Relaxed structures from a DFT study of an O vacancy near the interface of orthorhombic Hf0.5Zr0.5O2(100) on amorphous SiO2

They can include metastable forms and reference structures, such as a clean host or a free molecule. Learned potentials proposed many of the starting structures, and made any amorphous part.

A periodic cell (Hf25O173Si37Zr25, charge +2), relaxed in r2SCAN:
260
Lattice="11.3069 0 0 0.0483 11.343 0 0 0 25.8547" pbc="T T T"
O 9.673 8.006 0.005
O 11.182 10.288 0.024
O 6.723 1.08 0.166
O 2.864 6.011 0.177
O 4.934 7.658 0.232
O 9.296 1.901 0.312
O 0.32 6.782 0.331
O 7.252 8.845 0.265
O 4.857 4.109 0.418
O 2.437 10.92 0.369
Zr 2.425 1.847 0.937
Zr 9.104 4.134 0.941
Hf 1.078 4.966 0.902
Hf 3.543 9.289 1.026
Zr 11.285 8.622 1.176
Zr 4.64 5.843 1.288
Zr 6.823 10.702 1.266
Hf 10.468 0.618 1.428
Hf 5.914 2.783 1.365
Hf 8.227 7.411 1.402
O 4.25 1.601 1.789
O 10.91 3.71 1.833
O 8.793 10.742 1.75
O 6.589 6.203 1.865
O 1.85 8.461 1.89
O 7.689 3.339 2.442
O 2.03 3.432 2.442
O 5.325 10.111 2.426
O 0.933 1.108 2.466
O 8.893 5.625 2.597
O 9.91 7.946 2.562
O 3.232 5.611 2.688
O 4.157 7.95 2.672
O 11.042 10.247 2.693
O 6.492 1.042 2.752
O 5.29 4.029 3.026
O 0.708 6.145 2.959
O 7.48 8.677 2.993
O 9.789 1.628 3.122
O 3.008 10.752 3.061
Zr 4.598 0.529 3.617
Zr 0.264 2.871 3.604
Zr 7.052 5.132 3.647
Zr 2.413 7.346 3.608
Zr 9.261 9.719 3.711
Hf 7.953 1.835 4.013
Hf 3.424 4.096 4.017
Hf 10.307 6.32 4.006
Hf 5.639 8.613 3.968
Hf 1.255 10.904 3.986
O 3.49 2.002 4.487
O 10.334 4.258 4.533
O 5.817 6.553 4.489
O 1.25 8.815 4.533
O 8.082 11.119 4.544
O 0.51 1.304 5.053
O 7.3 3.575 5.078
O 2.747 5.834 5.139
O 9.568 8.113 5.066
O 5.058 10.362 5.069
O 8.462 5.851 5.238
O 6.165 1.325 5.343
O 1.673 3.577 5.251
O 3.938 8.106 5.303
O 10.701 10.406 5.287
O 4.681 4.276 5.734
O 0.173 6.543 5.744
O 6.954 8.838 5.711
O 9.168 2.036 5.78
O 2.462 11.097 5.757
Zr 2.312 1.821 6.288
Zr 9.115 4.105 6.291
Zr 4.57 6.361 6.28
Zr 0.07 8.652 6.266
Zr 6.842 10.921 6.279
Hf 10.38 0.659 6.604
Hf 8.123 7.443 6.579
Hf 3.649 9.701 6.638
Hf 5.868 2.909 6.659
Hf 1.364 5.155 6.651
O 6.426 6.268 7.138
O 4.139 1.777 7.24
O 10.948 4.002 7.205
O 1.904 8.612 7.204
O 8.676 10.87 7.187
O 0.826 1.156 7.635
O 7.625 3.47 7.739
O 3.135 5.687 7.708
O 9.87 7.989 7.667
O 5.413 10.265 7.732
O 8.793 5.715 7.87
O 4.258 8.021 7.933
O 11.038 10.231 7.852
O 6.531 1.189 7.98
O 1.996 3.417 7.963
O 5.248 4.003 8.443
O 0.744 6.315 8.364
O 7.502 8.586 8.376
O 3.073 10.862 8.404
O 9.773 1.781 8.454
Zr 6.935 5.269 8.916
Zr 2.48 7.443 8.896
Zr 9.191 9.785 8.853
Zr 4.749 0.679 8.971
Zr 0.184 2.919 8.963
Hf 1.225 10.872 9.14
Hf 10.208 6.458 9.187
Hf 7.93 1.969 9.328
Hf 3.431 4.072 9.349
Hf 5.703 8.743 9.309
O 5.689 6.687 9.729
O 1.254 8.815 9.811
O 10.399 4.45 9.904
O 8.234 11.291 9.979
O 3.552 1.991 10.051
O 0.62 1.239 10.162
O 2.735 5.833 10.26
O 9.627 8.205 10.275
O 7.309 3.739 10.415
O 8.425 6.014 10.413
O 10.672 10.435 10.365
O 5.05 10.491 10.406
O 6.197 1.489 10.619
O 1.618 3.538 10.646
O 3.794 8.248 10.671
O 6.99 8.997 10.993
O 9.16 2.233 11.14
O 4.669 4.341 11.076
O 0.134 6.706 11.082
O 2.242 10.88 11.082
Zr 11.295 8.778 11.414
Zr 2.18 1.576 11.535
Zr 9.032 4.307 11.522
Zr 4.462 6.423 11.494
Hf 10.031 0.493 11.693
Zr 6.837 11.027 11.684
Hf 1.181 5.231 11.831
Hf 8.169 7.559 11.856
Hf 5.931 3.072 12.076
Hf 3.665 9.779 12.109
O 6.394 6.339 12.193
O 10.857 3.961 12.52
O 8.526 11.165 12.64
O 0.268 1.467 12.688
O 2.89 5.94 12.787
O 9.806 8.224 12.851
O 10.978 10.301 12.947
O 3.496 0.692 12.952
O 8.794 5.808 13.013
O 6.118 1.283 13.112
O 7.472 3.8 13.233
O 4.646 7.715 13.231
O 5.31 10.355 13.214
O 1.894 3.224 13.28
Si 0.264 2.876 13.468
O 4.48 3.28 13.51
O 2.333 9.339 13.503
Si 6.116 7.191 13.637
O 7.302 8.238 13.587
Si 4.882 0.509 13.827
O 0.757 5.769 13.798
Si 10.256 9.277 14.02
Si 7.848 5.129 14.181
Si 2.237 6.058 14.334
Si 3.162 3.433 14.39
O 6.502 5.961 14.657
O 0.194 8.547 14.737
O 11.011 2.747 14.922
Si 1.773 8.802 14.944
O 2.949 4.845 15.121
O 2.487 7.376 15.2
O 9.185 9.634 15.158
O 4.808 0.694 15.434
O 2.853 2.287 15.482
O 8.75 4.951 15.494
O 0.316 0.339 15.932
Si 11.007 1.79 16.235
O 1.883 9.687 16.298
Si 4.109 1.835 16.408
O 9.521 7.343 16.424
O 5.013 3.191 16.541
O 9.459 1.584 16.627
Si 9.429 5.762 16.743
Si 9.274 8.935 16.65
Si 0.655 10.495 17.019
O 10.824 5.013 17.091
O 7.457 3.107 17.304
O 10.613 9.61 17.303
O 0.509 2.605 17.367
O 7.892 9.175 17.494
Si 6.007 3.627 17.76
O 3.679 1.383 17.895
Si 8.642 2.198 17.883
O 8.617 5.58 18.104
Si 11.064 3.806 18.167
O 6.078 5.2 18.163
O 1.078 11.184 18.419
O 7.997 0.991 18.729
O 9.688 3.121 18.721
O 5.539 2.775 19.046
Si 7.337 5.827 19.025
Si 7.15 8.936 18.956
O 5.529 9.078 19.211
O 7.367 7.395 19.346
Si 4.259 1.844 19.365
O 0.663 4.299 19.377
O 1.28 6.884 19.69
O 10.165 11.33 19.825
Si 0.4 10.922 19.881
Si 8.529 0.094 19.966
O 7.878 9.981 19.956
O 4.741 0.527 20.136
O 0.532 9.344 20.092
O 3.289 2.644 20.403
O 7.472 5.049 20.424
Si 1.17 5.424 20.388
O 3.098 8.722 20.369
Si 1.564 8.221 20.569
Si 4.705 8.781 20.604
O 2.645 5.095 20.928
O 1.046 0.401 21.079
O 5.094 4.329 21.216
O 8.188 0.877 21.318
O 5.19 7.421 21.35
Si 3.576 3.897 21.433
Si 4.727 0.147 21.716
Si 6.598 4.59 21.702
O 0.189 5.518 21.679
O 5.059 9.913 21.712
O 1.127 7.922 22.108
O 7.259 3.233 22.253
O 3.306 0.445 22.377
Si 7.326 1.637 22.421
Si 1.72 0.64 22.52
O 5.844 1.001 22.509
O 6.502 5.744 22.843
Si 0.464 6.621 22.836
Si 5.469 6.996 22.892
O 3.379 3.672 23.033
O 1.401 2.117 23.116
O 4.091 6.663 23.664
O 10.408 6.799 23.684
O 1.247 10.925 23.653
O 8.128 1.397 23.812
O 6.175 8.196 23.753
O 1.602 6.186 23.887
Si 2.498 2.84 24.107
Si 2.824 6.93 24.663
O 3.298 1.731 24.961
O 2.648 8.463 25.164
Si 5.879 8.674 25.246
Si 1.138 11.112 25.238
Si 7.927 1.915 25.295
Si 10.179 6.46 25.264
O 1.857 3.582 25.464
O 10.668 4.801 25.507
O 5.204 10.103 25.632
O 7.428 3.417 25.654
O 0.59 1.234 25.781
O 8.633 5.916 25.825

A periodic cell (Hf25O173Si37Zr25, charge +1, net moment 1 μB), relaxed in r2SCAN:
260
Lattice="11.3069 0 0 0.0483 11.343 0 0 0 25.8547" pbc="T T T"
O 9.677 7.996 0.006
O 11.181 10.279 0.031
O 6.724 1.071 0.166
O 2.868 6.008 0.17
O 4.938 7.651 0.229
O 9.298 1.889 0.297
O 0.331 6.78 0.323
O 7.256 8.84 0.257
O 4.863 4.108 0.413
O 2.44 10.918 0.375
Zr 2.421 1.845 0.948
Zr 9.107 4.126 0.946
Hf 1.084 4.97 0.929
Hf 3.547 9.29 1.043
Zr 11.288 8.613 1.184
Zr 4.641 5.839 1.293
Zr 6.826 10.694 1.273
Hf 10.464 0.615 1.435
Hf 5.91 2.777 1.367
Hf 8.226 7.403 1.401
O 8.793 10.739 1.746
O 4.249 1.594 1.786
O 10.912 3.692 1.829
O 6.592 6.196 1.859
O 1.855 8.448 1.883
O 7.688 3.327 2.439
O 2.028 3.419 2.445
O 5.319 10.096 2.419
O 0.934 1.097 2.465
O 8.895 5.615 2.589
O 9.909 7.934 2.561
O 3.217 5.595 2.676
O 4.159 7.93 2.664
O 11.038 10.24 2.689
O 6.486 1.029 2.753
O 0.703 6.131 2.944
O 5.288 4.027 3.018
O 7.479 8.676 2.978
O 3.008 10.735 3.048
O 9.785 1.62 3.119
Zr 4.596 0.516 3.623
Zr 0.261 2.861 3.615
Zr 2.417 7.336 3.615
Zr 7.056 5.123 3.652
Zr 9.264 9.708 3.718
Hf 7.948 1.824 4.022
Hf 3.426 4.086 4.021
Hf 10.306 6.31 4.011
Hf 5.643 8.601 3.968
Hf 1.254 10.893 3.986
O 3.493 1.992 4.476
O 10.331 4.248 4.524
O 5.818 6.541 4.476
O 1.24 8.803 4.508
O 8.085 11.109 4.539
O 0.508 1.293 5.044
O 7.295 3.567 5.073
O 2.751 5.823 5.132
O 9.568 8.102 5.061
O 5.06 10.35 5.06
O 1.676 3.564 5.244
O 8.467 5.841 5.229
O 6.174 1.309 5.347
O 3.94 8.095 5.281
O 10.705 10.396 5.278
O 4.681 4.261 5.729
O 0.179 6.531 5.728
O 6.956 8.824 5.695
O 2.466 11.086 5.742
O 9.165 2.028 5.772
Zr 2.31 1.809 6.293
Zr 9.112 4.098 6.3
Zr 4.572 6.354 6.286
Zr 0.073 8.642 6.268
Zr 6.85 10.904 6.293
Hf 10.369 0.646 6.609
Hf 8.125 7.435 6.589
Hf 3.651 9.688 6.631
Hf 5.862 2.894 6.668
Hf 1.365 5.144 6.654
O 6.432 6.243 7.119
O 1.922 8.577 7.15
O 4.138 1.753 7.226
O 10.95 3.986 7.185
O 8.676 10.855 7.187
O 0.821 1.144 7.616
O 7.626 3.454 7.735
O 3.143 5.668 7.701
O 9.883 7.974 7.655
O 5.412 10.251 7.721
O 11.032 10.226 7.833
O 8.794 5.706 7.863
O 4.27 8 7.898
O 6.529 1.175 7.993
O 1.995 3.403 7.955
O 0.752 6.285 8.349
O 9.768 1.775 8.446
O 5.246 3.979 8.438
O 7.503 8.571 8.352
O 3.068 10.836 8.399
Zr 6.948 5.251 8.915
Zr 2.486 7.437 8.89
Zr 9.207 9.757 8.883
Zr 4.747 0.654 8.983
Zr 0.178 2.912 8.964
Hf 1.211 10.854 9.131
Hf 10.222 6.462 9.198
Hf 7.931 1.956 9.346
Hf 3.428 4.051 9.349
Hf 5.697 8.73 9.308
O 5.692 6.656 9.696
O 1.209 8.796 9.679
O 10.362 4.419 9.877
O 3.532 1.971 10.026
O 8.266 11.296 9.988
O 0.629 1.233 10.132
O 2.739 5.821 10.256
O 9.636 8.189 10.255
O 7.306 3.73 10.421
O 8.425 6.011 10.413
O 10.695 10.424 10.36
O 5.049 10.47 10.386
O 6.192 1.472 10.635
O 1.61 3.542 10.647
O 3.828 8.222 10.599
O 0.104 6.658 11.045
O 7.022 8.993 10.952
O 4.67 4.32 11.067
O 2.172 10.81 11.13
O 9.163 2.235 11.155
Zr 2.166 1.561 11.53
Zr 9.038 4.311 11.518
Zr 4.471 6.414 11.46
Zr 0.139 8.785 11.451
Hf 10.011 0.462 11.679
Zr 6.803 11 11.696
Hf 1.214 5.266 11.84
Hf 8.245 7.588 11.842
Hf 5.921 3.065 12.1
O 6.404 6.4 12.159
Hf 3.555 9.674 12.175
O 10.862 4.006 12.538
O 0.262 1.496 12.642
O 8.509 11.141 12.634
O 2.962 5.901 12.815
O 3.506 0.82 12.917
O 9.894 8.23 12.863
O 8.791 5.841 13.009
O 11.011 10.35 12.956
O 6.117 1.291 13.143
O 7.449 3.843 13.236
O 4.637 7.784 13.161
O 5.276 10.374 13.17
O 1.894 3.254 13.279
Si 0.269 2.888 13.445
O 4.501 3.354 13.549
O 7.315 8.312 13.539
Si 6.12 7.273 13.575
Si 4.85 0.51 13.805
O 0.786 5.865 13.78
O 2.617 9.706 13.922
Si 10.335 9.299 14.022
Si 7.818 5.185 14.162
Si 2.266 6.109 14.336
Si 3.158 3.476 14.394
O 6.487 6.053 14.622
O 0.315 8.652 14.748
O 11.029 2.71 14.902
Si 1.88 8.895 15.095
O 2.906 4.87 15.154
O 2.553 7.423 15.199
O 9.235 9.626 15.15
O 4.771 0.679 15.421
O 2.849 2.318 15.481
O 8.699 4.991 15.493
O 0.358 0.305 15.966
Si 11.045 1.768 16.221
Si 4.099 1.831 16.389
O 9.542 7.355 16.437
O 5.032 3.169 16.534
O 9.494 1.562 16.618
Si 9.26 8.944 16.645
O 1.854 9.601 16.562
Si 9.42 5.771 16.734
O 10.81 5.001 17.056
Si 0.615 10.495 17.112
O 0.531 2.614 17.345
O 7.479 3.086 17.297
O 10.542 9.65 17.37
O 7.848 9.16 17.455
Si 6.025 3.601 17.746
O 3.675 1.389 17.888
Si 8.668 2.176 17.865
Si 11.07 3.805 18.138
O 6.093 5.177 18.144
O 8.634 5.583 18.114
O 0.979 11.27 18.484
O 8.019 0.966 18.702
O 9.707 3.103 18.707
Si 7.112 8.925 18.919
O 5.552 2.763 19.042
Si 7.336 5.817 19.012
O 5.494 9.073 19.19
O 7.331 7.387 19.317
Si 4.258 1.848 19.355
O 0.655 4.323 19.351
O 1.276 6.899 19.691
O 7.832 9.965 19.928
Si 0.35 10.943 19.945
Si 8.474 0.079 19.973
O 10.108 11.3 19.954
O 4.732 0.535 20.139
O 0.535 9.363 20.102
O 3.291 2.654 20.394
O 7.468 5.052 20.42
Si 1.16 5.434 20.378
O 3.088 8.734 20.387
Si 1.556 8.232 20.576
Si 4.697 8.792 20.602
O 2.63 5.095 20.924
O 0.999 0.431 21.125
O 5.081 4.354 21.205
O 8.066 0.873 21.297
O 5.188 7.435 21.346
Si 3.569 3.903 21.429
Si 4.704 0.157 21.72
Si 6.585 4.605 21.695
O 0.18 5.523 21.669
O 5.064 9.927 21.704
O 1.11 7.928 22.11
O 7.23 3.245 22.258
O 3.276 0.431 22.369
Si 7.27 1.65 22.432
O 5.782 1.033 22.543
Si 1.7 0.651 22.55
O 6.5 5.759 22.834
Si 0.46 6.618 22.836
Si 5.464 7.009 22.889
O 3.378 3.67 23.029
O 1.395 2.129 23.142
O 4.088 6.667 23.655
O 10.406 6.786 23.685
O 6.17 8.208 23.748
O 1.236 10.923 23.67
O 8.104 1.399 23.802
O 1.608 6.187 23.875
Si 2.505 2.848 24.123
Si 2.824 6.933 24.664
O 3.305 1.732 24.964
O 2.653 8.466 25.16
Si 5.878 8.674 25.249
Si 7.923 1.908 25.294
Si 10.184 6.451 25.269
Si 1.136 11.106 25.256
O 1.866 3.585 25.479
O 10.676 4.798 25.517
O 5.204 10.101 25.633
O 7.428 3.411 25.652
O 0.59 1.231 25.787
O 8.636 5.906 25.82

A periodic cell (Hf25O173Si37Zr25, charge +2), relaxed in r2SCAN:
260
Lattice="11.3069 0 0 0.0483 11.343 0 0 0 25.8547" pbc="T T T"
O 11.17 10.283 0.009
O 6.706 1.07 0.16
O 2.85 6.006 0.183
O 4.916 7.655 0.23
O 9.281 1.882 0.292
O 0.298 6.764 0.335
O 7.235 8.835 0.265
O 4.848 4.105 0.414
O 2.423 10.915 0.363
Zr 2.416 1.837 0.926
Zr 9.091 4.116 0.928
Hf 1.064 4.948 0.887
Hf 3.524 9.284 1.028
Zr 11.271 8.614 1.159
Zr 4.628 5.838 1.284
Zr 6.81 10.695 1.261
Hf 10.456 0.607 1.415
Hf 5.901 2.772 1.353
Hf 8.215 7.399 1.395
O 8.781 10.727 1.741
O 4.239 1.589 1.784
O 10.895 3.695 1.823
O 6.575 6.196 1.864
O 1.83 8.45 1.891
O 7.676 3.327 2.431
O 2.019 3.422 2.43
O 5.318 10.097 2.428
O 0.92 1.097 2.454
O 8.879 5.612 2.595
O 9.9 7.932 2.552
O 6.48 1.029 2.744
O 3.225 5.601 2.69
O 4.141 7.939 2.668
O 11.029 10.234 2.68
O 5.28 4.014 3.026
O 0.695 6.127 2.965
O 7.47 8.657 2.993
O 2.997 10.736 3.044
O 9.773 1.615 3.11
Zr 4.588 0.514 3.606
Zr 0.249 2.859 3.594
Zr 7.04 5.118 3.64
Zr 2.394 7.332 3.602
Zr 9.247 9.702 3.7
Hf 7.941 1.82 4.003
Hf 3.411 4.082 4.009
Hf 10.291 6.305 4.002
Hf 5.625 8.597 3.962
Hf 1.243 10.888 3.971
O 3.474 1.987 4.472
O 10.313 4.243 4.531
O 5.804 6.535 4.492
O 1.233 8.8 4.529
O 8.069 11.104 4.537
O 0.494 1.285 5.032
O 7.285 3.56 5.072
O 2.734 5.819 5.137
O 9.551 8.097 5.061
O 5.043 10.347 5.062
O 1.65 3.565 5.228
O 8.442 5.837 5.246
O 6.151 1.311 5.332
O 3.922 8.091 5.297
O 10.686 10.389 5.272
O 4.664 4.255 5.742
O 0.156 6.531 5.746
O 6.935 8.819 5.711
O 2.45 11.076 5.742
O 9.15 2.023 5.771
Zr 2.303 1.804 6.264
Zr 9.089 4.091 6.288
Zr 4.554 6.348 6.271
Zr 0.049 8.638 6.258
Zr 6.821 10.904 6.274
Hf 10.35 0.631 6.584
Hf 1.353 5.141 6.64
Hf 8.098 7.431 6.584
Hf 3.638 9.686 6.631
Hf 5.858 2.885 6.652
O 4.133 1.752 7.224
O 10.925 4.002 7.207
O 6.401 6.25 7.157
O 1.89 8.594 7.201
O 8.647 10.844 7.177
O 0.796 1.138 7.597
O 7.603 3.463 7.743
O 3.125 5.664 7.701
O 9.847 7.976 7.66
O 5.4 10.238 7.729
O 10.995 10.214 7.843
O 2.001 3.384 7.894
O 8.776 5.692 7.888
O 4.248 7.995 7.925
O 6.528 1.171 7.971
O 9.736 1.787 8.438
O 0.735 6.278 8.379
O 7.466 8.542 8.394
O 3.055 10.833 8.393
O 5.253 3.964 8.475
Zr 0.174 2.869 8.897
Zr 6.913 5.268 8.929
Zr 2.484 7.426 8.887
Zr 9.143 9.782 8.872
Zr 4.748 0.639 8.96
Hf 1.202 10.81 9.113
Hf 10.179 6.493 9.177
Hf 7.905 1.962 9.336
Hf 3.431 4.004 9.302
Hf 5.658 8.698 9.353
O 5.61 6.615 9.794
O 1.189 8.748 9.755
O 3.521 1.943 9.997
O 10.514 4.478 10.015
O 8.243 11.313 9.987
O 0.583 1.183 10.097
O 2.72 5.766 10.232
O 9.578 8.218 10.267
O 7.301 3.75 10.44
O 8.42 5.995 10.427
O 10.644 10.414 10.369
O 5.027 10.468 10.398
O 1.585 3.474 10.473
O 6.171 1.49 10.609
O 3.77 8.199 10.701
O 6.96 8.979 10.987
O 11.319 6.72 11.05
O 2.123 10.765 11.079
O 9.162 2.27 11.161
O 4.545 4.271 11.184
Zr 11.306 8.799 11.41
Zr 2.126 1.511 11.466
Hf 1.073 5.161 11.483
Zr 9.037 4.324 11.557
Zr 4.358 6.359 11.585
Hf 9.992 0.486 11.691
Zr 6.776 11.012 11.751
Hf 8.139 7.567 11.86
Hf 5.952 3.055 12.064
O 6.333 6.326 12.219
Hf 3.641 9.813 12.189
O 0.202 1.567 12.593
O 8.518 11.115 12.631
O 10.96 4.164 12.672
O 2.237 6.353 12.68
O 3.385 0.585 12.833
O 9.789 8.247 12.826
O 1.996 3.118 13.028
O 8.792 5.83 13.032
O 11.005 10.309 12.97
O 6.226 1.295 13.079
O 5.258 10.52 13.202
O 7.462 3.831 13.257
O 4.576 7.657 13.303
O 4.424 2.719 13.517
Si 0.375 2.931 13.454
O 7.235 8.269 13.554
O 2.382 9.344 13.613
Si 6.089 7.175 13.66
Si 4.769 0.861 13.752
O 3.991 5.097 13.976
Si 10.296 9.247 14.019
Si 3.132 3.626 14.244
Si 7.866 5.144 14.219
Si 2.631 6.024 14.261
O 1.812 4.733 14.748
O 6.574 6.021 14.72
O 0.23 8.413 14.657
O 11.13 2.678 14.893
Si 1.796 8.704 14.983
O 2.545 7.285 15.234
O 9.237 9.592 15.168
O 4.689 0.837 15.386
O 2.871 2.643 15.519
O 8.793 4.937 15.512
O 0.37 0.29 15.957
Si 11.081 1.763 16.223
Si 4.094 2.02 16.368
O 9.557 7.314 16.439
O 1.839 9.553 16.358
O 5.094 3.304 16.55
O 9.517 1.604 16.591
Si 9.289 8.902 16.666
Si 9.467 5.735 16.778
O 10.858 4.979 17.105
Si 0.665 10.447 17.052
O 7.523 3.136 17.325
O 10.607 9.59 17.335
O 0.566 2.567 17.374
O 7.899 9.138 17.492
Si 6.076 3.654 17.792
O 3.655 1.532 17.851
Si 8.7 2.193 17.861
Si 11.124 3.769 18.169
O 6.144 5.22 18.227
O 8.677 5.58 18.156
O 1.099 11.143 18.443
O 8.039 0.974 18.675
O 9.749 3.084 18.729
Si 7.163 8.926 18.96
O 5.588 2.773 19.054
Si 7.403 5.84 19.084
O 5.536 9.028 19.186
Si 4.261 1.889 19.33
O 0.721 4.269 19.38
O 7.435 7.408 19.404
O 1.268 6.87 19.689
O 10.168 11.307 19.83
Si 8.534 0.106 19.944
O 7.852 10.009 19.946
Si 0.402 10.906 19.898
O 4.679 0.525 20.067
O 0.528 9.332 20.137
O 3.32 2.683 20.401
Si 1.187 5.41 20.391
O 3.098 8.698 20.352
O 7.532 5.065 20.486
Si 1.566 8.2 20.574
Si 4.705 8.764 20.582
O 2.664 5.122 20.954
O 1.037 0.414 21.08
O 5.121 4.364 21.22
O 8.195 0.928 21.276
Si 3.606 3.922 21.438
O 5.188 7.417 21.352
Si 4.71 0.153 21.649
Si 6.619 4.609 21.736
O 0.193 5.49 21.676
O 5.06 9.922 21.659
O 1.15 7.886 22.117
O 7.257 3.246 22.299
O 3.308 0.439 22.356
O 5.833 1.015 22.426
Si 7.317 1.644 22.396
Si 1.726 0.645 22.512
Si 0.464 6.592 22.835
O 6.501 5.761 22.878
Si 5.456 7.003 22.897
O 3.408 3.674 23.037
O 1.417 2.123 23.11
O 1.25 10.928 23.643
O 4.075 6.667 23.665
O 10.403 6.781 23.676
O 6.149 8.217 23.749
O 8.093 1.358 23.797
O 1.589 6.157 23.903
Si 2.516 2.84 24.1
Si 2.808 6.922 24.665
O 3.306 1.726 24.959
O 2.621 8.454 25.169
Si 5.86 8.675 25.248
Si 1.128 11.108 25.227
Si 7.909 1.896 25.276
Si 10.166 6.445 25.255
O 1.859 3.574 25.456
O 10.655 4.783 25.493
O 7.416 3.401 25.638
O 5.186 10.101 25.641
O 0.58 1.23 25.77
O 8.621 5.902 25.821
O 9.658 7.994 25.846
